Relaxed crystal structures

NaBa2WO4N (P4mm), relaxed in r2SCAN:
{"group": "P4mm", "cell": {"a": 5.935, "c": 4.007}, "sites": [["W", "1a", 0, 0, 0.05], ["N", "1a", 0, 0, 0.4938], ["O", "4d", 0.2331, 0.2331, -0.0099], ["Ba", "2c", 0.5, 0, 0.5379], ["Na", "1b", 0.5, 0.5, 0.0202]]}

BaWS4 (I41/a), relaxed in r2SCAN:
{"group": "I4_1/a", "origin": 2, "cell": {"a": 6.521, "c": 16.285}, "sites": [["W", "4a", 0, 0.25, 0.125], ["Ba", "4b", 0, 0.25, 0.625], ["S", "16f", 0.1113, -0.0031, 0.2017]]}

Ba3WN4 (I-43m), relaxed in r2SCAN:
{"group": "I-43m", "cell": {"a": 6.814}, "sites": [["W", "2a", 0, 0, 0], ["Ba", "6b", 0, 0.5, 0.5], ["N", "8c", 0.1591, 0.1591, 0.1591]]}

BaMg2WN4 (I-42m), relaxed in r2SCAN:
{"group": "I-42m", "cell": {"a": 5.561, "c": 7.644}, "sites": [["W", "2a", 0, 0, 0], ["Ba", "2b", 0, 0, 0.5], ["Mg", "4d", 0, 0.5, 0.25], ["N", "8i", 0.1911, 0.1911, 0.1466]]}

BaMgSnWO6 (R3m), relaxed in r2SCAN:
{"group": "R3m", "cell": {"a": 5.676, "c": 14.31}, "sites": [["W", "3a", 0, 0, 0], ["Mg", "3a", 0, 0, 0.4872], ["Ba", "3a", 0, 0, 0.2382], ["Sn", "3a", 0, 0, 0.7018], ["O", "9b", 0.1589, -0.1589, 0.0743], ["O", "9b", -0.1678, 0.1678, -0.0763]]}

BaScInWO6 (F-43m), relaxed in r2SCAN:
{"group": "F-43m", "cell": {"a": 8.143}, "sites": [["Ba", "4a", 0, 0, 0], ["Sc", "4c", 0.25, 0.25, 0.25], ["In", "4b", 0.5, 0.5, 0.5], ["W", "4d", 0.75, 0.75, 0.75], ["O", "24g", 0.5125, 0.25, 0.25]]}

BaSn2WO6 (R-3), relaxed in r2SCAN:
{"group": "R-3", "cell": {"a": 6.543, "c": 13.229}, "sites": [["W", "3a", 0, 0, 0], ["Ba", "3b", 0, 0, 0.5], ["Sn", "6c", 0, 0, 0.2179], ["O", "18f", 0.2181, -0.0235, 0.0915]]}

BaZnSnWO6 (R3m), relaxed in r2SCAN:
{"group": "R3m", "cell": {"a": 5.818, "c": 14.039}, "sites": [["Ba", "3a", 0, 0, 0], ["Zn", "3a", 0, 0, 0.2624], ["Sn", "3a", 0, 0, 0.5322], ["W", "3a", 0, 0, 0.7497], ["O", "9b", 0.1569, 0.8431, 0.8137], ["O", "9b", 0.1845, 0.8155, 0.3129]]}

Ba2SnWO6 (R3), relaxed in r2SCAN:
{"group": "R3", "cell": {"a": 5.997, "c": 16.275}, "sites": [["W", "3a", 0, 0, 0], ["Sn", "3a", 0, 0, 0.4748], ["Ba", "3a", 0, 0, 0.2269], ["Ba", "3a", 0, 0, 0.7249], ["O", "9b", 0.2013, -0.0993, 0.0818], ["O", "9b", -0.2173, 0.0779, -0.0551]]}

BaYInWO6 (R3m), relaxed in r2SCAN:
{"group": "R3m", "cell": {"a": 5.94, "c": 14.406}, "sites": [["Ba", "3a", 0, 0, 0], ["Y", "3a", 0, 0, 0.25], ["In", "3a", 0, 0, 0.5089], ["W", "3a", 0, 0, 0.7484], ["O", "9b", 0.1537, 0.8463, 0.8233], ["O", "9b", 0.1822, 0.8178, 0.3341]]}

BaScSnWO5N (Cm), relaxed in r2SCAN:
{"group": "Cm", "cell": {"a": 9.927, "b": 5.837, "c": 5.843, "beta": 125}, "sites": [["Ba", "2a", 0, 0, 0], ["Sc", "2a", 0.2456, 0, 0.7487], ["Sn", "2a", 0.5312, 0, 0.461], ["W", "2a", 0.7432, 0, 0.2439], ["O", "2a", 0.9877, 0, 0.528], ["O", "4b", 0.2392, 0.2713, 0.5252], ["O", "4b", 0.2572, 0.2591, 0.0516], ["N", "2a", 0.5157, 0, 0.0648]]}

BaMgSnWO6 (R3m), relaxed in r2SCAN:
{"group": "R3m", "cell": {"a": 5.769, "c": 13.983}, "sites": [["Ba", "3a", 0, 0, 0], ["Mg", "3a", 0, 0, 0.2495], ["Sn", "3a", 0, 0, 0.5351], ["W", "3a", 0, 0, 0.7504], ["O", "9b", 0.1584, 0.8416, 0.818], ["O", "9b", 0.1827, 0.8173, 0.3176]]}
